Relaxed structures from a DFT study of the reaction SiH3CH3(g) → SiH3* + CH3* (dissociative adsorption) at two neighbouring rebonded atoms at a step's foot (bare Si and bare Si) on otherwise H-covered Si(001)-2×1 with rebonded SB steps

They can include metastable forms and reference structures, such as a clean host or a free molecule. Learned potentials proposed many of the starting structures, and made any amorphous part.

A slab (CH96Si205), relaxed in r2SCAN+rVV10 with the first 128 atoms held:
302
Lattice="15.3748 0 0 0 30.7495 0 0 0 25" pbc="T T F"
H 1.922 0.789 6
H 5.766 0.789 6
H 9.609 0.789 6
H 13.453 0.789 6
H 1.922 3.055 6
H 5.766 3.055 6
H 9.609 3.055 6
H 13.453 3.055 6
H 1.922 4.633 6
H 5.766 4.633 6
H 9.609 4.633 6
H 13.453 4.633 6
H 1.922 6.899 6
H 5.766 6.899 6
H 9.609 6.899 6
H 13.453 6.899 6
H 1.922 8.476 6
H 5.766 8.476 6
H 9.609 8.476 6
H 13.453 8.476 6
H 1.922 10.742 6
H 5.766 10.742 6
H 9.609 10.742 6
H 13.453 10.742 6
H 1.922 12.32 6
H 5.766 12.32 6
H 9.609 12.32 6
H 13.453 12.32 6
H 1.922 14.586 6
H 5.766 14.586 6
H 9.609 14.586 6
H 13.453 14.586 6
H 1.922 16.164 6
H 5.766 16.164 6
H 9.609 16.164 6
H 13.453 16.164 6
H 1.922 18.43 6
H 5.766 18.43 6
H 9.609 18.43 6
H 13.453 18.43 6
H 1.922 20.007 6
H 5.766 20.007 6
H 9.609 20.007 6
H 13.453 20.007 6
H 1.922 22.273 6
H 5.766 22.273 6
H 9.609 22.273 6
H 13.453 22.273 6
H 1.922 23.851 6
H 5.766 23.851 6
H 9.609 23.851 6
H 13.453 23.851 6
H 1.922 26.117 6
H 5.766 26.117 6
H 9.609 26.117 6
H 13.453 26.117 6
H 1.922 27.695 6
H 5.766 27.695 6
H 9.609 27.695 6
H 13.453 27.695 6
H 1.922 29.961 6
H 5.766 29.961 6
H 9.609 29.961 6
H 13.453 29.961 6
Si 1.922 1.922 6.968
Si 5.766 1.922 6.968
Si 9.609 1.922 6.968
Si 13.453 1.922 6.968
Si 1.922 5.766 6.968
Si 5.766 5.766 6.968
Si 9.609 5.766 6.968
Si 13.453 5.766 6.968
Si 1.922 9.609 6.968
Si 5.766 9.609 6.968
Si 9.609 9.609 6.968
Si 13.453 9.609 6.968
Si 1.922 13.453 6.968
Si 5.766 13.453 6.968
Si 9.609 13.453 6.968
Si 13.453 13.453 6.968
Si 1.922 17.297 6.968
Si 5.766 17.297 6.968
Si 9.609 17.297 6.968
Si 13.453 17.297 6.968
Si 1.922 21.14 6.968
Si 5.766 21.14 6.968
Si 9.609 21.14 6.968
Si 13.453 21.14 6.968
Si 1.922 24.984 6.968
Si 5.766 24.984 6.968
Si 9.609 24.984 6.968
Si 13.453 24.984 6.968
Si 1.922 28.828 6.968
Si 5.766 28.828 6.968
Si 9.609 28.828 6.968
Si 13.453 28.828 6.968
Si 0 1.922 8.327
Si 3.844 1.922 8.327
Si 7.687 1.922 8.327
Si 11.531 1.922 8.327
Si 0 5.766 8.327
Si 3.844 5.766 8.327
Si 7.687 5.766 8.327
Si 11.531 5.766 8.327
Si 0 9.609 8.327
Si 3.844 9.609 8.327
Si 7.687 9.609 8.327
Si 11.531 9.609 8.327
Si 0 13.453 8.327
Si 3.844 13.453 8.327
Si 7.687 13.453 8.327
Si 11.531 13.453 8.327
Si 0 17.297 8.327
Si 3.844 17.297 8.327
Si 7.687 17.297 8.327
Si 11.531 17.297 8.327
Si 0 21.14 8.327
Si 3.844 21.14 8.327
Si 7.687 21.14 8.327
Si 11.531 21.14 8.327
Si 0 24.984 8.327
Si 3.844 24.984 8.327
Si 7.687 24.984 8.327
Si 11.531 24.984 8.327
Si 0 28.828 8.327
Si 3.844 28.828 8.327
Si 7.687 28.828 8.327
Si 11.531 28.828 8.327
Si 0.001 3.844 9.63
Si 3.845 3.844 9.629
Si 7.686 3.844 9.629
Si 11.529 3.844 9.63
Si 3.876 11.527 9.619
Si 7.659 11.526 9.618
Si 11.538 11.528 9.614
Si 15.364 11.524 9.617
Si 3.863 26.911 9.615
Si 7.668 26.911 9.615
Si 11.551 26.911 9.616
Si 15.355 26.911 9.616
Si 3.874 15.379 9.669
Si 7.659 15.381 9.669
Si 11.553 15.38 9.667
Si 15.355 15.381 9.668
Si 3.877 19.218 9.71
Si 7.653 19.219 9.71
Si 11.563 19.218 9.711
Si 15.343 19.218 9.711
Si 3.869 23.056 9.668
Si 7.662 23.057 9.668
Si 11.556 23.056 9.669
Si 15.35 23.056 9.669
Si 0.006 7.716 9.79
Si 3.855 7.72 9.799
Si 7.675 7.715 9.793
Si 11.522 7.718 9.792
Si 3.846 30.719 9.794
Si 7.685 30.719 9.794
Si 11.533 30.719 9.795
Si 15.373 30.719 9.795
Si 1.923 3.844 10.944
Si 5.766 3.848 10.946
Si 9.607 3.845 10.944
Si 13.453 3.84 10.942
Si 1.931 11.495 10.869
Si 9.603 11.497 10.877
Si 13.446 11.589 10.948
Si 1.922 26.94 10.869
Si 9.609 26.94 10.869
Si 5.771 11.562 10.977
Si 1.927 15.379 10.953
Si 9.606 15.382 10.951
Si 1.923 19.218 11.006
Si 9.608 19.219 11.005
Si 1.922 23.056 10.953
Si 9.609 23.057 10.953
Si 5.765 26.857 10.958
Si 13.453 26.857 10.958
Si 5.767 15.413 11.081
Si 13.454 15.436 11.065
Si 5.765 23.008 11.072
Si 13.453 23.009 11.073
Si 1.926 7.758 11.233
Si 9.599 7.764 11.229
Si 13.452 7.756 11.223
Si 5.765 19.216 11.174
Si 13.453 19.22 11.174
Si 1.922 30.679 11.234
Si 5.766 30.66 11.245
Si 9.609 30.68 11.234
Si 13.453 30.659 11.245
Si 5.768 7.804 11.262
Si 1.937 13.391 12.162
Si 9.573 13.399 12.163
Si 1.922 25.043 12.161
Si 9.609 25.044 12.161
Si 5.789 13.456 12.35
Si 13.468 13.479 12.331
Si 1.925 17.267 12.303
Si 9.602 17.27 12.302
Si 1.922 21.167 12.303
Si 9.608 21.168 12.303
Si 5.766 24.966 12.337
Si 13.453 24.967 12.338
Si 1.923 2.01 12.429
Si 5.766 2.005 12.425
Si 9.607 2.012 12.428
Si 13.452 2.003 12.428
Si 1.925 5.679 12.427
Si 5.766 5.695 12.42
Si 9.603 5.683 12.424
Si 13.454 5.678 12.426
Si 1.938 9.848 12.527
Si 9.441 9.839 12.536
Si 13.485 9.851 12.536
Si 1.922 28.588 12.525
Si 9.609 28.589 12.525
Si 5.851 9.892 12.601
Si 5.767 17.268 12.552
Si 13.455 17.274 12.556
Si 5.765 21.163 12.554
Si 13.453 21.165 12.556
Si 5.765 28.558 12.559
Si 13.453 28.557 12.56
Si 11.449 10.7 13.434
Si 11.465 13.193 13.533
Si -0.001 2.638 13.641
Si 3.846 2.641 13.641
Si 7.685 2.642 13.642
Si 11.531 2.641 13.641
Si 0.002 5.048 13.64
Si 3.85 5.052 13.639
Si 7.682 5.053 13.641
Si 11.527 5.053 13.635
Si 0.072 13.14 13.564
Si 3.796 13.12 13.568
Si 7.752 13.061 13.603
Si 0.063 25.303 13.567
Si 3.782 25.303 13.567
Si 7.749 25.304 13.567
Si 11.468 25.304 13.567
Si 0.034 10.646 13.733
Si 3.853 10.614 13.732
Si 0.024 27.802 13.736
Si 3.82 27.802 13.736
Si 7.711 27.802 13.736
Si 11.507 27.802 13.736
Si 0.118 17.181 13.803
Si 3.731 17.177 13.803
Si 7.8 17.177 13.806
Si 11.413 17.19 13.798
Si 0.116 21.256 13.803
Si 3.729 21.255 13.803
Si 7.802 21.256 13.803
Si 11.415 21.258 13.803
Si 7.699 10.502 14.078
Si 8.37 15.046 14.88
Si 0.721 15.071 14.901
Si 3.142 15.059 14.895
Si 10.79 15.091 14.902
Si 0.712 23.369 14.9
Si 3.133 23.369 14.9
Si 8.398 23.37 14.899
Si 10.818 23.371 14.9
H -0.001 2.113 15.04
H 3.845 2.114 15.039
H 7.687 2.113 15.039
H 11.531 2.12 15.041
H 3.844 5.577 15.038
H 7.688 5.578 15.039
H 11.531 5.582 15.034
H 15.372 5.576 15.038
Si 0.717 19.219 14.98
Si 3.131 19.216 14.979
Si 8.397 19.217 14.978
Si 10.812 19.223 14.981
H 0.014 10.145 15.14
H 3.799 10.14 15.148
H 11.443 10.098 15.078
H 0.04 28.293 15.146
H 3.804 28.293 15.146
H 7.727 28.293 15.146
H 11.491 28.293 15.146
H 9.308 11.877 16.336
H 0.231 15.065 16.313
H 3.617 15.068 16.312
H 7.919 15.073 16.306
H 11.3 15.063 16.308
H 0.228 23.369 16.314
H 3.616 23.369 16.313
H 7.914 23.369 16.313
H 11.303 23.369 16.314
H 0.223 19.218 16.39
H 3.623 19.218 16.389
H 7.907 19.221 16.39
H 11.309 19.219 16.39
H 10.027 8.858 16.561
Si 10.917 10.034 16.553
H 10.875 12.465 16.94
C 10.148 11.654 16.997
H 12.187 9.76 17.264
H 9.77 11.604 18.022

A slab (CH96Si205), relaxed in r2SCAN+rVV10 with the first 128 atoms held:
302
Lattice="15.3748 0 0 0 30.7495 0 0 0 25" pbc="T T F"
H 1.922 0.789 6
H 5.766 0.789 6
H 9.609 0.789 6
H 13.453 0.789 6
H 1.922 3.055 6
H 5.766 3.055 6
H 9.609 3.055 6
H 13.453 3.055 6
H 1.922 4.633 6
H 5.766 4.633 6
H 9.609 4.633 6
H 13.453 4.633 6
H 1.922 6.899 6
H 5.766 6.899 6
H 9.609 6.899 6
H 13.453 6.899 6
H 1.922 8.476 6
H 5.766 8.476 6
H 9.609 8.476 6
H 13.453 8.476 6
H 1.922 10.742 6
H 5.766 10.742 6
H 9.609 10.742 6
H 13.453 10.742 6
H 1.922 12.32 6
H 5.766 12.32 6
H 9.609 12.32 6
H 13.453 12.32 6
H 1.922 14.586 6
H 5.766 14.586 6
H 9.609 14.586 6
H 13.453 14.586 6
H 1.922 16.164 6
H 5.766 16.164 6
H 9.609 16.164 6
H 13.453 16.164 6
H 1.922 18.43 6
H 5.766 18.43 6
H 9.609 18.43 6
H 13.453 18.43 6
H 1.922 20.007 6
H 5.766 20.007 6
H 9.609 20.007 6
H 13.453 20.007 6
H 1.922 22.273 6
H 5.766 22.273 6
H 9.609 22.273 6
H 13.453 22.273 6
H 1.922 23.851 6
H 5.766 23.851 6
H 9.609 23.851 6
H 13.453 23.851 6
H 1.922 26.117 6
H 5.766 26.117 6
H 9.609 26.117 6
H 13.453 26.117 6
H 1.922 27.695 6
H 5.766 27.695 6
H 9.609 27.695 6
H 13.453 27.695 6
H 1.922 29.961 6
H 5.766 29.961 6
H 9.609 29.961 6
H 13.453 29.961 6
Si 1.922 1.922 6.968
Si 5.766 1.922 6.968
Si 9.609 1.922 6.968
Si 13.453 1.922 6.968
Si 1.922 5.766 6.968
Si 5.766 5.766 6.968
Si 9.609 5.766 6.968
Si 13.453 5.766 6.968
Si 1.922 9.609 6.968
Si 5.766 9.609 6.968
Si 9.609 9.609 6.968
Si 13.453 9.609 6.968
Si 1.922 13.453 6.968
Si 5.766 13.453 6.968
Si 9.609 13.453 6.968
Si 13.453 13.453 6.968
Si 1.922 17.297 6.968
Si 5.766 17.297 6.968
Si 9.609 17.297 6.968
Si 13.453 17.297 6.968
Si 1.922 21.14 6.968
Si 5.766 21.14 6.968
Si 9.609 21.14 6.968
Si 13.453 21.14 6.968
Si 1.922 24.984 6.968
Si 5.766 24.984 6.968
Si 9.609 24.984 6.968
Si 13.453 24.984 6.968
Si 1.922 28.828 6.968
Si 5.766 28.828 6.968
Si 9.609 28.828 6.968
Si 13.453 28.828 6.968
Si 0 1.922 8.327
Si 3.844 1.922 8.327
Si 7.687 1.922 8.327
Si 11.531 1.922 8.327
Si 0 5.766 8.327
Si 3.844 5.766 8.327
Si 7.687 5.766 8.327
Si 11.531 5.766 8.327
Si 0 9.609 8.327
Si 3.844 9.609 8.327
Si 7.687 9.609 8.327
Si 11.531 9.609 8.327
Si 0 13.453 8.327
Si 3.844 13.453 8.327
Si 7.687 13.453 8.327
Si 11.531 13.453 8.327
Si 0 17.297 8.327
Si 3.844 17.297 8.327
Si 7.687 17.297 8.327
Si 11.531 17.297 8.327
Si 0 21.14 8.327
Si 3.844 21.14 8.327
Si 7.687 21.14 8.327
Si 11.531 21.14 8.327
Si 0 24.984 8.327
Si 3.844 24.984 8.327
Si 7.687 24.984 8.327
Si 11.531 24.984 8.327
Si 0 28.828 8.327
Si 3.844 28.828 8.327
Si 7.687 28.828 8.327
Si 11.531 28.828 8.327
Si 0.002 3.844 9.63
Si 3.845 3.844 9.629
Si 7.686 3.844 9.629
Si 11.529 3.844 9.63
Si 3.878 11.527 9.619
Si 7.657 11.526 9.616
Si 11.539 11.528 9.614
Si 15.364 11.523 9.617
Si 3.863 26.911 9.615
Si 7.668 26.911 9.615
Si 11.551 26.911 9.616
Si 15.355 26.911 9.616
Si 3.874 15.379 9.669
Si 7.657 15.382 9.667
Si 11.553 15.38 9.667
Si 15.356 15.381 9.667
Si 3.877 19.218 9.71
Si 7.654 19.218 9.71
Si 11.563 19.218 9.711
Si 15.343 19.218 9.711
Si 3.869 23.056 9.668
Si 7.662 23.056 9.668
Si 11.556 23.056 9.669
Si 15.35 23.056 9.669
Si 0.006 7.716 9.791
Si 3.857 7.72 9.8
Si 7.676 7.716 9.794
Si 11.522 7.719 9.794
Si 3.846 30.719 9.794
Si 7.685 30.719 9.794
Si 11.533 30.719 9.795
Si 15.373 30.719 9.795
Si 1.923 3.844 10.944
Si 5.766 3.848 10.946
Si 9.607 3.846 10.944
Si 13.453 3.84 10.942
Si 1.932 11.496 10.868
Si 9.6 11.496 10.872
Si 9.604 15.384 10.947
Si 1.922 26.939 10.869
Si 9.609 26.94 10.869
Si 5.771 11.56 10.98
Si 13.446 11.585 10.95
Si 1.927 15.379 10.953
Si 1.923 19.217 11.006
Si 9.608 19.219 11.006
Si 1.922 23.055 10.953
Si 9.609 23.056 10.953
Si 5.766 26.857 10.958
Si 13.453 26.857 10.958
Si 5.768 15.412 11.082
Si 13.456 15.437 11.063
Si 5.765 23.008 11.073
Si 13.453 23.009 11.073
Si 1.927 7.757 11.232
Si 9.599 7.766 11.232
Si 13.452 7.757 11.227
Si 5.765 19.215 11.174
Si 13.453 19.219 11.174
Si 1.922 30.679 11.234
Si 5.766 30.66 11.245
Si 9.609 30.68 11.234
Si 13.453 30.659 11.245
Si 5.77 7.806 11.265
Si 1.938 13.391 12.162
Si 9.562 13.4 12.154
Si 1.922 25.043 12.161
Si 9.609 25.043 12.161
Si 13.471 13.479 12.325
Si 1.925 17.267 12.303
Si 9.603 17.268 12.303
Si 1.922 21.167 12.304
Si 9.608 21.168 12.304
Si 5.766 24.966 12.337
Si 13.453 24.966 12.338
Si 1.924 2.01 12.429
Si 5.766 2.005 12.425
Si 9.607 2.011 12.428
Si 13.452 2.003 12.428
Si 1.925 5.678 12.428
Si 5.767 5.695 12.421
Si 9.603 5.684 12.425
Si 13.454 5.677 12.428
Si 5.791 13.455 12.351
Si 1.944 9.847 12.523
Si 9.436 9.844 12.535
Si 13.486 9.851 12.548
Si 1.922 28.588 12.525
Si 9.609 28.588 12.525
Si 5.861 9.894 12.608
Si 5.767 17.267 12.552
Si 13.454 17.272 12.557
Si 5.766 21.163 12.554
Si 13.453 21.164 12.556
Si 5.766 28.558 12.559
Si 13.453 28.557 12.56
Si 11.443 10.705 13.433
Si 11.459 13.196 13.509
Si 0 2.637 13.641
Si 3.847 2.641 13.641
Si 7.685 2.641 13.642
Si 11.531 2.64 13.64
Si 0.002 5.048 13.64
Si 3.851 5.052 13.639
Si 7.682 5.052 13.641
Si 11.527 5.052 13.637
Si 0.073 13.14 13.564
Si 3.797 13.119 13.568
Si 7.753 13.056 13.607
Si 0.063 25.303 13.567
Si 3.782 25.303 13.567
Si 7.749 25.303 13.567
Si 11.468 25.303 13.567
Si 0.044 10.646 13.731
Si 3.857 10.614 13.732
Si 0.024 27.801 13.736
Si 3.82 27.802 13.736
Si 7.711 27.802 13.736
Si 11.507 27.802 13.736
Si 0.118 17.181 13.803
Si 3.731 17.177 13.803
Si 7.8 17.174 13.807
Si 11.413 17.185 13.8
Si 0.116 21.256 13.803
Si 3.729 21.255 13.803
Si 7.802 21.255 13.804
Si 11.415 21.256 13.803
Si 7.71 10.506 14.094
Si 8.37 15.042 14.88
Si 0.721 15.071 14.901
Si 3.143 15.058 14.896
Si 10.79 15.08 14.899
Si 0.712 23.369 14.9
Si 3.133 23.368 14.9
Si 8.398 23.369 14.9
Si 10.818 23.369 14.9
H -0.001 2.113 15.04
H 3.845 2.114 15.039
H 7.687 2.112 15.039
H 11.531 2.118 15.04
H 3.844 5.576 15.038
H 7.687 5.576 15.04
H 11.532 5.579 15.035
H 15.373 5.575 15.038
Si 0.717 19.218 14.98
Si 3.132 19.216 14.979
Si 8.397 19.215 14.978
Si 10.812 19.22 14.981
H 0.038 10.141 15.138
H 3.796 10.141 15.148
H 11.31 10.112 15.079
H 0.04 28.292 15.146
H 3.804 28.292 15.146
H 7.727 28.293 15.146
H 11.492 28.293 15.146
H 13.047 12.423 16.154
H 10.033 11.811 16.275
H 11.308 15.031 16.302
H 0.228 15.062 16.313
H 3.616 15.068 16.313
H 7.918 15.074 16.306
H 0.228 23.368 16.314
H 3.616 23.368 16.313
H 7.915 23.369 16.313
H 11.302 23.368 16.314
H 0.223 19.217 16.39
H 3.623 19.218 16.39
H 7.908 19.219 16.39
H 11.308 19.217 16.39
Si 11.15 10.863 16.453
H 13.58 10.889 16.864
C 12.784 11.635 16.862
H 10.795 9.738 17.349
H 12.73 12.081 17.858

A slab (CH96Si205), relaxed in r2SCAN+rVV10 with the first 128 atoms held:
302
Lattice="15.3748 0 0 0 30.7495 0 0 0 25" pbc="T T F"
H 1.922 0.789 6
H 5.766 0.789 6
H 9.609 0.789 6
H 13.453 0.789 6
H 1.922 3.055 6
H 5.766 3.055 6
H 9.609 3.055 6
H 13.453 3.055 6
H 1.922 4.633 6
H 5.766 4.633 6
H 9.609 4.633 6
H 13.453 4.633 6
H 1.922 6.899 6
H 5.766 6.899 6
H 9.609 6.899 6
H 13.453 6.899 6
H 1.922 8.476 6
H 5.766 8.476 6
H 9.609 8.476 6
H 13.453 8.476 6
H 1.922 10.742 6
H 5.766 10.742 6
H 9.609 10.742 6
H 13.453 10.742 6
H 1.922 12.32 6
H 5.766 12.32 6
H 9.609 12.32 6
H 13.453 12.32 6
H 1.922 14.586 6
H 5.766 14.586 6
H 9.609 14.586 6
H 13.453 14.586 6
H 1.922 16.164 6
H 5.766 16.164 6
H 9.609 16.164 6
H 13.453 16.164 6
H 1.922 18.43 6
H 5.766 18.43 6
H 9.609 18.43 6
H 13.453 18.43 6
H 1.922 20.007 6
H 5.766 20.007 6
H 9.609 20.007 6
H 13.453 20.007 6
H 1.922 22.273 6
H 5.766 22.273 6
H 9.609 22.273 6
H 13.453 22.273 6
H 1.922 23.851 6
H 5.766 23.851 6
H 9.609 23.851 6
H 13.453 23.851 6
H 1.922 26.117 6
H 5.766 26.117 6
H 9.609 26.117 6
H 13.453 26.117 6
H 1.922 27.695 6
H 5.766 27.695 6
H 9.609 27.695 6
H 13.453 27.695 6
H 1.922 29.961 6
H 5.766 29.961 6
H 9.609 29.961 6
H 13.453 29.961 6
Si 1.922 1.922 6.968
Si 5.766 1.922 6.968
Si 9.609 1.922 6.968
Si 13.453 1.922 6.968
Si 1.922 5.766 6.968
Si 5.766 5.766 6.968
Si 9.609 5.766 6.968
Si 13.453 5.766 6.968
Si 1.922 9.609 6.968
Si 5.766 9.609 6.968
Si 9.609 9.609 6.968
Si 13.453 9.609 6.968
Si 1.922 13.453 6.968
Si 5.766 13.453 6.968
Si 9.609 13.453 6.968
Si 13.453 13.453 6.968
Si 1.922 17.297 6.968
Si 5.766 17.297 6.968
Si 9.609 17.297 6.968
Si 13.453 17.297 6.968
Si 1.922 21.14 6.968
Si 5.766 21.14 6.968
Si 9.609 21.14 6.968
Si 13.453 21.14 6.968
Si 1.922 24.984 6.968
Si 5.766 24.984 6.968
Si 9.609 24.984 6.968
Si 13.453 24.984 6.968
Si 1.922 28.828 6.968
Si 5.766 28.828 6.968
Si 9.609 28.828 6.968
Si 13.453 28.828 6.968
Si 0 1.922 8.327
Si 3.844 1.922 8.327
Si 7.687 1.922 8.327
Si 11.531 1.922 8.327
Si 0 5.766 8.327
Si 3.844 5.766 8.327
Si 7.687 5.766 8.327
Si 11.531 5.766 8.327
Si 0 9.609 8.327
Si 3.844 9.609 8.327
Si 7.687 9.609 8.327
Si 11.531 9.609 8.327
Si 0 13.453 8.327
Si 3.844 13.453 8.327
Si 7.687 13.453 8.327
Si 11.531 13.453 8.327
Si 0 17.297 8.327
Si 3.844 17.297 8.327
Si 7.687 17.297 8.327
Si 11.531 17.297 8.327
Si 0 21.14 8.327
Si 3.844 21.14 8.327
Si 7.687 21.14 8.327
Si 11.531 21.14 8.327
Si 0 24.984 8.327
Si 3.844 24.984 8.327
Si 7.687 24.984 8.327
Si 11.531 24.984 8.327
Si 0 28.828 8.327
Si 3.844 28.828 8.327
Si 7.687 28.828 8.327
Si 11.531 28.828 8.327
Si 0 3.844 9.63
Si 3.844 3.844 9.63
Si 7.688 3.844 9.63
Si 11.53 3.844 9.631
Si 3.863 11.527 9.615
Si 7.668 11.525 9.619
Si 11.546 11.525 9.62
Si 15.358 11.527 9.614
Si 3.863 26.911 9.616
Si 7.668 26.911 9.615
Si 11.551 26.91 9.616
Si 15.355 26.91 9.616
Si 3.868 15.381 9.668
Si 7.661 15.381 9.668
Si 11.557 15.381 9.668
Si 15.352 15.381 9.667
Si 3.877 19.218 9.711
Si 7.654 19.219 9.71
Si 11.564 19.219 9.71
Si 15.342 19.219 9.711
Si 3.868 23.057 9.669
Si 7.662 23.057 9.669
Si 11.556 23.057 9.669
Si 15.35 23.057 9.669
Si -0.001 7.717 9.794
Si 3.846 7.717 9.794
Si 7.687 7.717 9.795
Si 11.532 7.717 9.794
Si -0.001 30.718 9.793
Si 3.846 30.719 9.794
Si 7.684 30.718 9.793
Si 11.533 30.718 9.794
Si 1.922 3.843 10.944
Si 5.766 3.843 10.945
Si 9.608 3.844 10.946
Si 13.453 3.842 10.945
Si 1.923 11.497 10.868
Si 9.606 11.495 10.884
Si 9.609 15.389 10.95
Si 1.922 26.94 10.869
Si 9.609 26.939 10.869
Si 5.767 11.578 10.959
Si 13.452 11.581 10.954
Si 1.922 15.38 10.953
Si 1.922 19.218 11.006
Si 9.609 19.221 11.005
Si 1.922 23.056 10.953
Si 9.609 23.057 10.952
Si 5.765 26.857 10.958
Si 13.453 26.856 10.957
Si 5.764 15.429 11.073
Si 13.455 15.433 11.07
Si 5.765 23.009 11.072
Si 13.453 23.009 11.073
Si 1.922 7.756 11.234
Si 5.766 7.775 11.243
Si 9.611 7.752 11.236
Si 13.452 7.772 11.243
Si 5.765 19.219 11.174
Si 13.453 19.22 11.174
Si 1.922 30.679 11.234
Si 5.765 30.659 11.245
Si 9.608 30.676 11.231
Si 13.455 30.656 11.242
Si 1.923 13.393 12.161
Si 9.606 13.404 12.158
Si 1.922 25.043 12.161
Si 9.609 25.043 12.161
Si 5.761 13.471 12.337
Si 13.462 13.475 12.332
Si 1.922 17.269 12.304
Si 9.609 17.273 12.304
Si 1.922 21.168 12.304
Si 9.609 21.17 12.304
Si 5.766 24.967 12.338
Si 13.453 24.966 12.338
Si 1.923 2.009 12.428
Si 5.766 2.003 12.426
Si 9.606 2.005 12.424
Si 13.456 1.997 12.421
Si 1.922 5.677 12.43
Si 5.767 5.683 12.428
Si 9.609 5.674 12.436
Si 13.452 5.681 12.432
Si 1.923 9.848 12.524
Si 9.607 9.83 12.538
Si 1.922 28.588 12.525
Si 9.609 28.588 12.525
Si 5.765 9.871 12.556
Si 13.459 9.872 12.55
Si 5.765 17.273 12.556
Si 13.454 17.274 12.556
Si 5.765 21.165 12.555
Si 13.453 21.166 12.556
Si 5.765 28.557 12.559
Si 13.453 28.557 12.559
Si 3.846 2.637 13.642
Si 7.686 2.636 13.642
Si 11.534 2.621 13.633
Si 15.373 2.635 13.641
Si -0.001 5.047 13.644
Si 3.846 5.048 13.642
Si 7.686 5.048 13.648
Si 11.531 5.027 13.64
Si 0.065 13.133 13.568
Si 3.78 13.131 13.569
Si 7.748 13.148 13.562
Si 11.472 13.161 13.552
Si 0.063 25.303 13.567
Si 3.781 25.303 13.567
Si 7.75 25.304 13.567
Si 11.469 25.304 13.567
Si 0.025 10.633 13.733
Si 3.821 10.631 13.735
Si 7.708 10.644 13.707
Si 11.513 10.668 13.671
Si 0.024 27.802 13.736
Si 3.82 27.802 13.736
Si 7.711 27.802 13.736
Si 11.507 27.803 13.736
Si 0.116 17.181 13.804
Si 3.728 17.181 13.804
Si 7.803 17.185 13.804
Si 11.416 17.187 13.803
Si 0.116 21.256 13.804
Si 3.728 21.256 13.804
Si 7.803 21.258 13.803
Si 11.416 21.259 13.803
H 10.057 7.813 14.816
Si 0.712 15.068 14.901
Si 3.133 15.066 14.901
Si 8.398 15.073 14.902
Si 10.819 15.078 14.902
Si 0.712 23.37 14.9
Si 3.132 23.37 14.9
Si 8.399 23.371 14.901
Si 10.819 23.372 14.901
H 3.844 2.111 15.039
H 7.688 2.107 15.039
H 11.533 2.097 15.032
H 15.373 2.108 15.039
H -0.001 5.572 15.042
H 3.844 5.574 15.04
H 7.686 5.572 15.046
Si 0.715 19.219 14.981
Si 3.129 19.219 14.981
Si 8.402 19.222 14.981
Si 10.817 19.223 14.981
H 11.53 5.513 15.05
H 0.034 10.141 15.143
H 3.803 10.141 15.145
H 0.039 28.293 15.146
H 3.804 28.293 15.146
H 7.727 28.294 15.146
H 11.492 28.294 15.145
H 12.764 8.774 15.861
Si 10.361 8.254 16.207
H 0.227 15.067 16.314
H 3.616 15.067 16.314
H 7.914 15.073 16.316
H 11.309 15.071 16.313
H 0.227 23.369 16.314
H 3.617 23.369 16.314
H 7.914 23.37 16.314
H 11.304 23.371 16.314
H 9.843 9.64 16.36
H 0.221 19.219 16.391
H 3.623 19.219 16.391
H 7.909 19.222 16.391
H 11.311 19.222 16.39
H 12.557 7.143 16.51
C 12.193 8.17 16.569
H 9.609 7.367 17.133
H 12.399 8.545 17.573
